Relaxed surfaces of YAgS4 (P4/nbm)

Miller indices refer to the conventional cell with roughly a = 5.8 Å, c = 6.8 Å. A slab's termination, or an adsorbate's site, needn't be the most stable one. Unless it was free, the lattice is the bulk crystal's, which may come from another functional.

A (001) slab (4 Ag, 16 S and 4 Y atoms), relaxed in r2SCAN+rVV10:
24
Lattice="5.8565 0 0 0 5.8565 0 0 0 28.9242" pbc="T T F"
Ag 2.928 2.928 8.078
S 3.667 0.739 9.402
S 0.739 2.189 9.402
S 5.118 3.667 9.402
S 2.189 5.118 9.402
Y 0 0 10.982
Y 2.928 2.928 11.137
S 2.167 0.716 12.704
S 5.141 2.167 12.704
S 0.716 3.69 12.704
S 3.69 5.141 12.704
Ag 0 0 14.458
Ag 2.928 2.928 14.466
S 3.644 0.761 16.221
S 0.761 2.213 16.221
S 5.095 3.644 16.221
S 2.213 5.095 16.221
Y 0 0 17.787
Y 2.928 2.928 17.942
S 2.19 0.739 19.522
S 5.117 2.19 19.522
S 0.739 3.667 19.522
S 3.667 5.117 19.522
Ag 0 0 20.846

A (101) slab (6 Ag, 24 S and 6 Y atoms), relaxed in r2SCAN+rVV10:
36
Lattice="5.8565 0 0 0 8.9835 0 0 0 27.5649" pbc="T T F"
S 2.659 0.528 7.515
S 0.694 5.616 7.65
S 5.488 7.407 7.576
Y 2.834 7.125 8.479
S 3.738 4.463 8.781
Ag 4.371 1.407 9.007
S 5.31 7.86 9.627
Ag 1.614 0.926 9.682
S 2.205 3.644 9.964
Y 5.853 5.2 10.418
S 5.12 2.574 11.047
S 2.09 7.022 11.1
S 0.75 1.516 12.095
S 3.661 6.037 12.087
Y 2.922 3.275 12.656
Ag 5.778 7.675 12.789
S 0.7 4.935 13.161
S 3.685 0.625 13.25
S 5.1 3.979 14.315
S 2.228 8.652 14.404
Ag 3.007 5.913 14.776
Y 0.006 1.329 14.909
S 2.178 3.088 15.47
S 5.123 7.551 15.478
S 3.665 2.03 16.517
S 0.838 6.566 16.465
Y 2.931 8.388 17.147
S 0.723 0.96 17.601
Ag 1.314 3.678 17.883
S 3.475 5.727 17.938
Ag 4.414 3.198 18.558
S 5.046 0.141 18.784
Y 0.094 6.463 19.086
S 2.235 7.971 19.915
S 3.297 6.18 19.989
S 0.269 4.076 20.05

A (110) slab (6 Ag, 24 S and 6 Y atoms), relaxed in r2SCAN+rVV10:
36
Lattice="6.8121 0 0 0 8.2823 0 0 0 27.7234" pbc="T T F"
S 2.088 3.749 7.979
S 4.724 7.891 7.979
S 1.206 1.888 8.343
S 5.607 6.029 8.343
Ag 3.111 0.533 9.664
Ag 3.701 4.674 9.664
Y 0.153 4.086 9.803
Y 6.659 8.227 9.803
S 5.153 2.115 10.662
S 1.659 6.256 10.662
S 1.634 1.044 11.837
S 5.178 5.185 11.837
S 1.682 3.123 11.861
S 5.13 7.264 11.861
S 5.163 2.097 12.766
S 1.649 6.239 12.766
Ag 3.392 0 13.862
Y 6.808 0 13.862
Y 0.004 4.141 13.862
Ag 3.42 4.141 13.862
S 1.649 2.044 14.957
S 5.163 6.185 14.957
S 5.13 1.018 15.863
S 5.178 3.097 15.886
S 1.682 5.159 15.863
S 1.634 7.238 15.886
S 1.659 2.026 17.061
S 5.153 6.168 17.061
Y 6.659 0.056 17.92
Y 0.153 4.197 17.92
Ag 3.701 3.608 18.059
Ag 3.111 7.749 18.059
S 5.607 2.253 19.381
S 1.206 6.395 19.381
S 4.724 0.392 19.745
S 2.088 4.533 19.745

A (001) slab (6 Ag, 24 S and 6 Y atoms), relaxed in r2SCAN+rVV10 with the first 14 atoms held:
36
Lattice="5.8565 0 0 0 5.8565 0 0 0 35.7363" pbc="T T F"
Ag 0 0 14.462
Ag 2.928 2.928 14.462
S 3.675 0.747 16.223
S 0.747 2.181 16.223
S 5.109 3.675 16.223
S 2.181 5.109 16.223
Y 0 0 17.868
Y 2.928 2.928 17.868
S 2.181 0.747 19.514
S 5.109 2.181 19.514
S 0.747 3.675 19.514
S 3.675 5.109 19.514
Ag 0 0 21.274
Ag 2.928 2.928 21.274
Ag 2.928 2.928 8.078
S 3.667 0.739 9.402
S 0.739 2.189 9.402
S 5.118 3.667 9.402
S 2.189 5.118 9.402
Y 0 0 10.982
Y 2.928 2.928 11.137
S 2.167 0.716 12.704
S 5.141 2.167 12.704
S 0.716 3.69 12.704
S 3.69 5.141 12.704
S 3.644 0.761 23.033
S 0.761 2.213 23.033
S 5.095 3.644 23.033
S 2.213 5.095 23.033
Y 0 0 24.599
Y 2.928 2.928 24.754
S 2.19 0.739 26.334
S 5.117 2.19 26.334
S 0.739 3.667 26.334
S 3.667 5.117 26.334
Ag 0 0 27.659
